Relaxed structures: P21/c BaO2H2(001) on I-42d CuInS2(101)

2 cells of BaO2H2(001) on 3 of CuInS2(101), with [100] along [11-1]; the film is strained by +1.2% and −3.3% in the plane and +1.2% along its normal. The learned potential PET-MAD placed the film on the substrate, for up to three pairs of terminations. DFT then relaxed up to 6 Å on each side of the interface, with the rest of the substrate held and the rest of the film rigid, and the same atoms of each slab alone.

The interface (32 Ba, 30 Cu, 64 H, 30 In, 64 O and 60 S atoms), relaxed in r2SCAN+rVV10:
280
Lattice="-2.7485 6.1944 0 -13.7427 -6.1944 0 0 0 57.6" pbc="T T F"
S -12.278 -4.136 7.198
S -9.529 2.058 7.198
S -4.032 2.058 7.198
Cu -13.749 -5.532 7.835
Cu -11 0.662 7.835
Cu -5.503 0.662 7.835
Cu -13.433 -2.775 8.486
Cu -7.936 -2.775 8.486
Cu -5.187 3.42 8.486
S -12.501 -0.626 8.665
S -7.004 -0.626 8.665
S -1.507 -0.626 8.665
In -11.098 -4.754 9.246
In -8.35 1.441 9.246
In -2.853 1.441 9.246
S -15.016 -2.957 10.03
S -9.519 -2.957 10.03
S -6.77 3.237 10.03
In -10.993 -1.04 10.614
In -5.496 -1.04 10.614
In -2.747 5.154 10.614
S -12.349 -5.336 11.353
S -9.6 0.859 11.353
S -4.103 0.859 11.353
Cu -13.73 -3.565 11.836
Cu -8.233 -3.566 11.836
Cu -5.484 2.629 11.836
S -12.528 -1.709 12.448
S -7.031 -1.709 12.448
S -4.282 4.486 12.448
Cu -13.743 0.145 13.064
Cu -8.246 0.145 13.064
Cu -2.749 0.145 13.064
S -9.62 -4.267 13.536
S -6.871 1.927 13.536
S -1.374 1.927 13.536
In -10.994 -2.343 14.295
In -5.497 -2.343 14.295
In -2.749 3.852 14.295
S -14.957 -0.489 14.911
S -9.46 -0.489 14.911
S -3.963 -0.489 14.911
In -13.743 -4.83 15.527
In -10.994 1.364 15.527
In -5.497 1.364 15.527
S -12.368 -2.906 16.285
S -6.871 -2.906 16.285
S -4.123 3.289 16.285
Cu -13.743 -1.123 16.758
Cu -8.246 -1.123 16.758
Cu -2.748 -1.123 16.758
S -12.528 0.73 17.374
S -7.031 0.73 17.374
S -1.534 0.73 17.374
Cu -10.994 -3.611 17.99
Cu -8.246 2.584 17.99
Cu -2.749 2.584 17.99
S -15.117 -1.828 18.463
S -9.62 -1.828 18.463
S -4.123 -1.828 18.463
In -13.743 -6.098 19.221
In -10.994 0.097 19.221
In -5.497 0.096 19.221
S -12.209 -4.244 19.837
S -9.46 1.95 19.837
S -3.963 1.95 19.837
In -13.743 -2.391 20.453
In -8.246 -2.391 20.453
In -5.497 3.803 20.453
S -12.368 -0.467 21.212
S -6.871 -0.467 21.212
S -1.374 -0.467 21.212
Cu -10.994 -4.878 21.685
Cu -8.246 1.316 21.685
Cu -2.749 1.316 21.685
S -9.78 -3.025 22.3
S -7.031 3.17 22.3
S -1.534 3.17 22.3
Cu -10.994 -1.171 22.916
Cu -5.497 -1.171 22.916
Cu -2.749 5.023 22.916
S -15.117 0.611 23.389
S -9.62 0.611 23.389
S -4.123 0.611 23.389
In -13.743 -3.659 24.148
In -8.246 -3.659 24.148
In -5.497 2.536 24.148
S -12.209 -1.805 24.764
S -6.712 -1.805 24.764
S -3.963 4.389 24.764
In -13.743 0.048 25.379
In -8.246 0.048 25.379
In -2.749 0.048 25.379
S -9.648 -4.218 26.128
S -6.877 1.97 26.145
S -1.351 1.962 26.145
Cu -11.006 -2.428 26.639
Cu -5.503 -2.43 26.644
Cu -2.738 3.738 26.598
S -15.248 -0.615 27.206
S -9.794 -0.558 27.237
S -4.28 -0.572 27.234
Cu -13.633 -4.898 27.804
Cu -11.185 1.152 27.91
Cu -5.572 1.232 27.92
S -7.094 -3.15 28.148
S -4.2 3.066 28.256
S -12.28 -3.145 28.416
In -13.715 -1.211 29.071
In -8.301 -1.163 29.124
In -2.677 -1.117 29.09
In -7.939 2.662 29.546
S -1.103 0.651 29.637
S -6.7 0.62 29.833
S -12.224 0.584 29.866
In -2.635 2.532 30.068
In -10.914 -3.673 30.466
S -4.297 -1.734 30.857
S -15.135 -1.804 30.973
S -9.335 -1.906 31.166
H -3.706 0.857 31.726
O -3.408 1.772 31.838
O -12.055 -3.812 32.189
H -11.367 -4.136 32.852
Ba -0.607 1.036 32.952
Ba -12.764 -0.955 33.131
Ba -5.737 2.462 33.095
H -9.919 -1.401 33.265
H -15.578 -1.292 33.282
H -4.049 -0.366 33.34
O -4.636 4.774 33.361
H -9.51 -3.906 33.727
Ba -6.806 -1.638 33.704
O -4.843 0.039 33.714
O -8.396 2.277 33.74
O -12.814 1.506 33.818
O -15.322 -0.582 33.886
H -2.197 -0.821 34.061
O -10.278 -1.29 34.156
H -8.147 1.445 34.178
O -14.591 -3.366 35.028
H -9.033 -2.229 34.979
H -14.024 -2.617 35.283
O -8.404 -2.824 35.448
H -15.099 0.456 35.43
H -1.505 1.287 35.37
O -1.738 0.344 35.48
H -8.085 3.191 35.532
O -7.558 0.211 35.579
H -13.438 -0.399 35.74
Ba -10.365 0.847 35.676
H -6.972 0.98 35.662
O -5.452 2.54 35.742
Ba -3.135 4.173 35.677
O -12.727 -1.063 35.786
H -6.158 3.211 35.785
O -5.216 -2.26 36.148
O -12.17 -5.445 36.336
Ba -11.065 -3.075 36.284
Ba -4.229 0.19 36.37
Ba -7.52 -1.702 37.66
O -10.018 -0.876 37.821
Ba -0.617 1.345 37.753
O -3.046 2.263 37.888
O -9.425 1.927 38.249
H -11.348 1.993 38.225
O -2.553 5.024 38.249
H -4.476 5.09 38.225
Ba -13.718 -0.502 38.337
H -9.491 0.951 38.255
Ba -6.847 2.595 38.337
H -2.619 4.048 38.255
O -9.558 -4.277 38.362
O -2.687 -1.18 38.362
O -12.599 -2.982 38.6
H -10.56 -0.573 38.574
O -5.728 0.115 38.6
H -3.689 2.524 38.574
H -12.378 -3.759 39.168
H -5.507 -0.662 39.168
H -11.812 0.679 39.547
H -4.94 3.776 39.547
H -13.627 -2.514 40.141
O -11.588 -0.1 40.111
H -6.755 0.583 40.141
O -4.717 2.997 40.111
O -11.882 -4.991 40.354
Ba -10.471 -2.582 40.379
O -5.011 -1.893 40.354
Ba -3.6 0.516 40.379
H -12.841 -5.073 40.488
H -5.97 -1.976 40.488
O -7.89 -1.919 40.464
H -7.833 -0.943 40.457
O -1.019 1.178 40.464
H -0.962 2.154 40.457
O -14.212 -2.223 40.863
O -7.34 0.874 40.863
Ba -9.813 1.732 41.063
Ba -2.942 4.829 41.063
Ba -13.102 -0.125 42.325
Ba -6.231 2.972 42.325
O -9.365 -3.919 42.569
O -2.494 -0.822 42.569
O -11.752 -2.358 42.936
H -10.482 -0.984 42.92
O -4.881 0.74 42.936
H -3.611 2.113 42.92
Ba -13.97 -3.921 43.035
H -11.104 -3.076 42.973
Ba -7.098 -0.823 43.035
O -9.858 -0.237 43.034
H -4.233 0.021 42.973
O -2.986 2.86 43.034
H -9.179 -3.186 43.187
H -2.307 -0.089 43.187
O -15.639 -0.203 43.258
O -8.767 2.894 43.258
H -15.263 -0.92 43.819
H -8.392 2.178 43.819
H -9.252 -1.418 44.248
H -2.381 1.679 44.248
O -8.879 -2.134 44.811
O -2.008 0.963 44.811
H -12.594 -5.347 44.883
H -5.722 -2.25 44.883
O -14.653 -2.102 45.035
O -7.781 0.995 45.035
Ba -10.547 1.586 45.036
Ba -3.676 4.683 45.036
O -12.76 0.022 45.138
H -13.414 0.735 45.098
O -5.888 3.119 45.138
H -6.542 3.832 45.098
H -14.031 -1.353 45.15
H -7.159 1.745 45.15
O -12.412 -4.626 45.51
O -5.54 -1.528 45.51
Ba -11.43 -2.219 45.685
Ba -4.559 0.878 45.685
Ba -7.854 -1.06 47.036
Ba -0.983 2.038 47.036
O -10.392 -0.163 47.345
O -3.521 2.934 47.345
O -9.841 -3.352 47.547
O -2.969 -0.255 47.547
H -9.432 1.727 47.598
H -2.561 4.824 47.598
O -9.626 2.671 47.673
O -2.755 5.768 47.673
H -8.935 -3.624 47.761
O -12.938 -2.268 47.848
H -2.063 -0.527 47.761
Ba -13.785 0.371 47.8
O -6.066 0.829 47.848
Ba -6.914 3.468 47.8
H -10.804 0.433 47.984
H -3.933 3.531 47.984
H -12.696 -3.07 48.369
H -5.824 0.027 48.369
H -13.934 -1.894 49.337
H -7.063 1.203 49.337
O -12.24 -4.266 49.596
Ba -10.86 -1.867 49.598
O -5.369 -1.169 49.596
Ba -3.989 1.23 49.598
O -11.629 0.708 49.922
O -4.757 3.806 49.922
H -13.083 -4.04 50.016
O -8.339 -1.333 49.997
H -6.211 -0.942 50.016
O -1.468 1.764 49.997
O -14.402 -1.447 50.063
O -7.531 1.65 50.063
H -8.185 -0.394 50.196
H -1.314 2.703 50.196
Ba -9.766 2.62 50.294
Ba -2.895 5.717 50.294
H -12.473 0.716 50.391
H -5.602 3.814 50.391

The strained slab of P21/c BaO2H2(001) alone (32 Ba, 64 H and 64 O atoms), relaxed in r2SCAN+rVV10:
160
Lattice="-2.7485 6.1944 0 -13.7427 -6.1944 0 0 0 30.72" pbc="T T F"
H -15.786 -1.231 6.678
H -8.911 1.865 6.677
H -10.907 -3.604 6.833
Ba -12.495 -0.603 6.792
H -4.035 -0.508 6.83
Ba -5.622 2.495 6.791
O -11.707 -3.093 7.042
O -4.835 0.003 7.041
O -11.638 1.701 6.97
O -4.762 4.798 6.967
H -10.056 -1.816 7.115
H -3.185 1.279 7.116
O -15.145 -0.695 7.164
O -8.273 2.403 7.164
Ba -13.798 -4.607 7.469
Ba -6.927 -1.51 7.469
O -9.661 -1.026 7.512
O -2.79 2.07 7.512
H -8.939 -3.816 7.661
H -2.066 -0.72 7.659
H -9.014 -2.141 8.71
H -2.143 0.954 8.71
H -14.878 0.072 9.05
H -8.006 3.169 9.05
O -8.55 -2.837 9.232
O -1.678 0.259 9.232
H -13.78 -2.037 9.316
Ba -9.982 0.944 9.265
H -6.909 1.06 9.315
Ba -3.11 4.041 9.265
O -12.366 -0.555 9.386
O -5.494 2.543 9.386
O -14.198 -2.895 9.496
H -13.038 0.146 9.458
O -7.326 0.202 9.496
H -6.166 3.243 9.458
O -12.15 -5.414 9.711
O -5.278 -2.317 9.711
Ba -11.155 -2.931 10.021
Ba -4.284 0.166 10.021
Ba -7.521 -1.728 11.388
Ba -0.65 1.369 11.388
O -9.978 -0.882 11.537
O -3.106 2.215 11.537
H -9.507 0.95 11.923
O -9.441 1.926 11.917
H -11.364 1.993 11.894
H -2.635 4.047 11.923
O -2.569 5.023 11.917
H -4.492 5.09 11.894
O -9.574 -4.278 12.031
O -2.703 -1.181 12.031
Ba -13.734 -0.503 12.006
Ba -6.863 2.594 12.006
H -10.576 -0.574 12.242
H -3.705 2.523 12.242
O -12.615 -2.983 12.269
O -5.744 0.114 12.269
H -12.395 -3.76 12.837
H -5.523 -0.663 12.837
H -11.828 0.678 13.216
H -4.957 3.775 13.216
H -13.643 -2.515 13.81
O -11.604 -0.101 13.78
H -6.771 0.583 13.81
O -4.733 2.997 13.78
O -11.898 -4.992 14.022
Ba -10.487 -2.582 14.048
O -5.027 -1.894 14.022
Ba -3.616 0.515 14.048
O -7.906 -1.92 14.133
H -7.849 -0.944 14.126
O -1.035 1.178 14.133
H -0.978 2.153 14.126
H -12.857 -5.074 14.157
H -5.986 -1.977 14.157
O -14.228 -2.224 14.532
O -7.356 0.873 14.532
Ba -9.83 1.731 14.732
Ba -2.958 4.829 14.732
Ba -13.118 -0.126 15.993
Ba -6.247 2.972 15.993
O -9.381 -3.92 16.238
O -2.51 -0.823 16.238
H -11.121 -3.077 16.642
O -11.768 -2.358 16.605
H -10.498 -0.985 16.588
H -4.249 0.02 16.642
O -4.897 0.739 16.605
H -3.627 2.112 16.588
Ba -13.986 -3.921 16.703
Ba -7.114 -0.824 16.703
O -9.874 -0.238 16.703
O -3.002 2.86 16.703
H -9.195 -3.187 16.855
O -15.655 -0.204 16.927
H -2.324 -0.09 16.855
O -8.783 2.893 16.927
H -15.279 -0.921 17.488
H -8.408 2.177 17.488
H -9.268 -1.419 17.916
H -2.397 1.679 17.916
O -8.895 -2.135 18.48
O -2.024 0.962 18.48
H -12.61 -5.348 18.552
H -5.738 -2.251 18.552
O -14.669 -2.103 18.703
O -7.797 0.995 18.703
Ba -10.563 1.585 18.705
Ba -3.692 4.682 18.705
H -14.047 -1.353 18.819
O -12.776 0.021 18.806
H -13.43 0.734 18.766
H -7.176 1.744 18.819
O -5.904 3.118 18.806
H -6.558 3.831 18.766
O -12.428 -4.626 19.178
O -5.556 -1.529 19.178
Ba -11.446 -2.22 19.354
Ba -4.575 0.877 19.354
Ba -7.87 -1.06 20.704
Ba -0.999 2.037 20.704
O -10.408 -0.164 21.014
O -3.537 2.934 21.014
O -9.857 -3.353 21.216
O -2.985 -0.256 21.216
H -9.449 1.726 21.267
O -9.642 2.67 21.341
H -2.577 4.823 21.267
O -2.771 5.768 21.341
H -8.951 -3.625 21.429
H -2.079 -0.528 21.429
O -12.954 -2.269 21.517
Ba -13.801 0.37 21.468
O -6.082 0.828 21.517
Ba -6.93 3.468 21.468
H -10.82 0.433 21.652
H -3.949 3.53 21.652
H -12.712 -3.071 22.038
H -5.84 0.027 22.038
H -13.951 -1.895 23.005
H -7.079 1.202 23.005
O -12.256 -4.266 23.265
Ba -10.876 -1.867 23.267
O -5.385 -1.169 23.265
Ba -4.005 1.23 23.267
O -11.645 0.708 23.59
O -4.773 3.805 23.59
H -13.099 -4.04 23.684
O -14.419 -1.448 23.732
O -8.355 -1.334 23.666
H -6.228 -0.943 23.684
O -7.547 1.649 23.732
O -1.484 1.763 23.666
H -8.201 -0.395 23.864
H -1.33 2.703 23.864
Ba -9.782 2.619 23.963
Ba -2.911 5.716 23.963
H -12.489 0.716 24.059
H -5.618 3.813 24.059

The interface (32 Ba, 30 Cu, 64 H, 30 In, 64 O and 60 S atoms), relaxed in r2SCAN+rVV10:
280
Lattice="-2.7485 6.1944 0 -13.7427 -6.1944 0 0 0 57.6" pbc="T T F"
S -12.39 -0.529 7.217
S -6.893 -0.529 7.217
S -1.396 -0.528 7.217
S -14.881 -2.906 8.418
S -9.383 -2.906 8.418
S -6.635 3.288 8.418
In -13.353 1.217 8.501
In -7.856 1.217 8.501
In -2.358 1.217 8.501
In -10.977 -1.175 9.082
In -5.48 -1.175 9.082
In -2.731 5.019 9.082
S -12.477 -5.368 9.999
S -9.729 0.827 9.999
S -4.232 0.827 9.999
Cu -13.845 -3.522 10.357
Cu -8.348 -3.522 10.357
Cu -5.6 2.672 10.357
S -12.506 -1.733 11.001
S -7.009 -1.733 11.001
S -4.26 4.461 11.001
Cu -13.725 0.115 11.603
Cu -8.227 0.115 11.603
Cu -2.73 0.115 11.603
S -9.634 -4.272 12.113
S -6.885 1.922 12.113
S -1.388 1.922 12.113
In -10.994 -2.343 12.861
In -5.497 -2.343 12.861
In -2.749 3.852 12.861
S -14.957 -0.489 13.477
S -9.46 -0.489 13.477
S -3.963 -0.489 13.477
In -13.743 -4.83 14.092
In -10.994 1.364 14.092
In -5.497 1.364 14.092
S -12.368 -2.906 14.851
S -6.871 -2.906 14.851
S -4.123 3.289 14.851
Cu -13.743 -1.123 15.324
Cu -8.246 -1.123 15.324
Cu -2.748 -1.123 15.324
S -12.528 0.73 15.94
S -7.031 0.73 15.94
S -1.534 0.73 15.94
Cu -10.994 -3.611 16.556
Cu -8.246 2.584 16.556
Cu -2.749 2.584 16.556
S -15.117 -1.828 17.029
S -9.62 -1.828 17.029
S -4.123 -1.828 17.029
In -13.743 -6.098 17.787
In -10.994 0.097 17.787
In -5.497 0.096 17.787
S -12.209 -4.244 18.403
S -9.46 1.95 18.403
S -3.963 1.95 18.403
In -13.743 -2.391 19.019
In -8.246 -2.391 19.019
In -5.497 3.803 19.019
S -12.368 -0.467 19.778
S -6.871 -0.467 19.778
S -1.374 -0.467 19.778
Cu -10.994 -4.878 20.25
Cu -8.246 1.316 20.25
Cu -2.749 1.316 20.25
S -9.78 -3.025 20.866
S -7.031 3.17 20.866
S -1.534 3.17 20.866
Cu -10.994 -1.171 21.482
Cu -5.497 -1.171 21.482
Cu -2.749 5.023 21.482
S -15.117 0.611 21.955
S -9.62 0.611 21.955
S -4.123 0.611 21.955
In -13.743 -3.659 22.713
In -8.246 -3.659 22.713
In -5.497 2.536 22.713
S -12.209 -1.805 23.329
S -6.712 -1.805 23.329
S -3.963 4.389 23.329
In -13.743 0.048 23.945
In -8.246 0.048 23.945
In -2.749 0.048 23.945
S -9.62 -4.222 24.704
S -6.871 1.973 24.704
S -1.374 1.973 24.704
Cu -10.994 -2.439 25.177
Cu -5.497 -2.439 25.177
Cu -2.749 3.755 25.177
S -15.277 -0.586 25.793
S -9.78 -0.586 25.793
S -4.282 -0.586 25.793
Cu -13.72 -4.918 26.386
Cu -10.985 1.277 26.404
Cu -5.505 1.262 26.407
S -4.163 3.073 26.848
S -12.362 -3.131 26.871
S -9.588 3.031 26.904
In -8.259 -1.28 27.648
In -13.731 -1.215 27.622
In -2.788 -1.231 27.67
S -6.75 0.602 28.225
S -12.234 0.66 28.248
S -1.282 0.69 28.171
In -2.797 2.554 28.845
In -11.05 -3.695 28.91
In -8.345 2.385 28.977
S -15.19 -1.651 29.588
Cu -5.136 0.089 29.635
Cu -13.408 -5.806 29.653
S -9.596 -1.821 29.715
Cu -10.641 0.167 29.701
S -6.853 4.29 29.713
S -4.023 1.663 30.725
S -12.462 -4.18 30.844
S -9.651 1.722 30.923
Cu -5.448 3.305 31.114
Cu -14.262 -3.019 31.179
Cu -8.417 -2.875 31.27
H -2.646 3.349 32.2
H -1.661 0.433 32.484
H -12.202 0.802 32.592
O -1.798 3.463 32.653
H -5.117 4.591 33.026
Ba -8.199 3.556 33.143
O -5.509 3.679 33.071
O -8.495 -2.503 33.234
H -8.061 -1.629 33.241
Ba -15.196 -0.08 33.204
O -1.585 -0.066 33.307
O -12.493 0.322 33.38
H -14.054 -3.748 33.46
O -6.403 -0.322 33.544
H -7.111 0.344 33.516
Ba -11.333 -2.091 33.683
Ba -4.244 1.257 33.841
O -13.206 -3.838 33.922
O -8.53 1.402 34.418
H -8.876 0.494 34.49
H -2.177 2.914 34.554
H -9.053 -1.516 34.792
O -9.567 -0.909 35.347
O -2.598 2.71 35.411
Ba -11.104 1.562 35.477
H -11.271 -4.611 35.576
H -6.472 2.569 35.619
Ba -4.257 4.85 35.61
H -13.405 -0.657 35.666
H -8.426 2.673 35.652
H -4.429 -1.296 35.769
O -3.93 -0.456 35.831
O -15.407 -0.142 35.82
O -10.847 -3.79 35.861
O -8.363 3.625 35.858
O -12.621 -1.065 36.063
O -5.692 2.193 36.051
Ba -13.81 -3.65 36.43
H -15.385 -0.944 36.364
Ba -6.987 -0.352 36.365
Ba -10.55 -1.692 37.672
Ba -3.681 1.493 37.668
O -8.137 -2.489 37.901
O -1.272 0.579 37.896
H -9.447 0.846 38.218
O -11.37 0.913 38.241
H -11.304 1.889 38.247
H -2.576 3.943 38.218
O -4.499 4.01 38.241
H -4.433 4.986 38.247
Ba -13.948 0.244 38.33
Ba -7.076 3.342 38.33
O -15.359 -2.175 38.355
O -8.488 0.922 38.355
O -12.318 -3.47 38.592
H -7.486 -2.782 38.566
O -5.447 -0.372 38.592
H -0.615 0.316 38.566
H -12.539 -2.693 39.161
H -5.668 0.404 39.161
H -15.854 -0.937 39.539
H -8.983 2.161 39.539
H -11.291 -3.938 40.134
H -4.42 -0.841 40.134
O -16.078 -0.158 40.103
O -9.206 2.939 40.103
O -13.036 -1.461 40.346
O -6.164 1.636 40.346
Ba -14.446 -3.87 40.372
H -10.213 -2.412 40.449
Ba -7.575 -0.773 40.372
H -3.341 0.685 40.449
H -12.077 -1.379 40.48
O -10.156 -1.436 40.457
H -5.205 1.719 40.48
O -3.285 1.661 40.457
O -10.706 -4.229 40.856
O -3.834 -1.131 40.856
Ba -10.981 1.108 41.055
Ba -4.11 4.205 41.055
Ba -14.564 -0.133 42.317
Ba -7.693 2.964 42.317
O -8.681 0.564 42.562
O -1.81 3.661 42.562
O -13.165 -4.094 42.928
H -7.564 -2.371 42.912
O -6.294 -0.997 42.928
H -0.693 0.726 42.912
H -13.813 -3.376 42.965
O -8.189 -3.118 43.027
Ba -10.948 -2.531 43.027
H -6.942 -0.279 42.965
O -1.317 -0.021 43.027
Ba -4.076 0.566 43.027
H -8.867 -0.169 43.179
H -1.996 2.929 43.179
O -12.027 -0.054 43.251
O -5.156 3.043 43.251
H -12.403 0.662 43.812
H -5.532 3.759 43.812
H -8.794 -1.937 44.24
H -1.923 1.16 44.24
O -9.167 -1.221 44.803
O -2.295 1.876 44.803
H -12.324 -1.105 44.876
H -5.453 1.992 44.876
O -10.265 -4.35 45.027
O -3.394 -1.253 45.027
Ba -10.247 1.254 45.029
Ba -3.376 4.351 45.029
H -14.252 -0.992 45.09
O -14.906 -0.28 45.13
H -13.635 1.095 45.142
H -7.381 2.105 45.09
O -8.035 2.818 45.13
H -6.764 4.192 45.142
O -12.506 -1.826 45.502
O -5.634 1.271 45.502
Ba -13.487 -4.232 45.678
Ba -6.616 -1.135 45.678
Ba -10.192 -2.295 47.028
Ba -3.321 0.802 47.028
O -7.654 -3.192 47.338
O -0.783 -0.095 47.338
O -15.077 -3.1 47.54
O -8.206 -0.003 47.54
H -11.362 1.113 47.59
H -4.491 4.21 47.59
O -11.169 0.168 47.665
O -4.297 3.266 47.665
O -11.98 -4.184 47.84
O -5.109 -1.087 47.84
Ba -13.881 -0.629 47.792
H -9.111 0.269 47.753
Ba -7.01 2.468 47.792
H -2.24 3.366 47.753
H -9.991 2.406 47.976
H -3.119 5.503 47.976
H -12.222 -3.382 48.362
H -5.351 -0.285 48.362
H -10.983 -4.558 49.329
H -4.112 -1.461 49.329
Ba -14.057 -4.585 49.591
O -12.678 -2.186 49.588
Ba -7.186 -1.488 49.591
O -5.806 0.911 49.588
O -16.037 -0.966 49.914
O -9.166 2.131 49.914
H -11.835 -2.412 50.008
O -9.707 -2.022 49.989
H -4.963 0.685 50.008
O -2.836 1.076 49.989
O -13.264 1.19 50.055
O -6.392 4.287 50.055
H -9.861 -2.961 50.188
H -2.989 0.136 50.188
Ba -11.029 0.22 50.286
Ba -4.157 3.317 50.286
H -15.193 -0.974 50.383
H -8.322 2.123 50.383
